Relaxed crystal structures

Ca3Mo2Si3O12 (Ia-3d), relaxed in r2SCAN+U:
{"group": "Ia-3d", "cell": {"a": 12.285}, "sites": [["Ca", "24c", 0.125, 0, 0.25], ["Mo", "16a", 0, 0, 0], ["Si", "24d", 0.375, 0, 0.25], ["O", "96h", 0.0409, 0.0518, 0.6599]]}

La2AlMoO6 (P21/c), relaxed in r2SCAN+U:
{"group": "P2_1/n", "cell": {"a": 5.571, "b": 5.574, "c": 7.875, "beta": 90.43}, "sites": [["La", "4e", 0.9929, 0.0307, 0.2507], ["Al", "2b", 0.5, 0, 0], ["Mo", "2c", 0, 0.5, 0], ["O", "4e", 0.0782, 0.4834, 0.2632], ["O", "4e", 0.7024, 0.2727, 0.0433], ["O", "4e", 0.2304, 0.2047, 0.9587]]}

Ra2TaMoO6 (Fm-3m), relaxed in r2SCAN+U:
{"group": "Fm-3m", "cell": {"a": 8.325}, "sites": [["Ra", "8c", 0.25, 0.25, 0.25], ["Ta", "4a", 0, 0, 0], ["Mo", "4b", 0.5, 0.5, 0.5], ["O", "24e", 0.241, 0, 0]]}
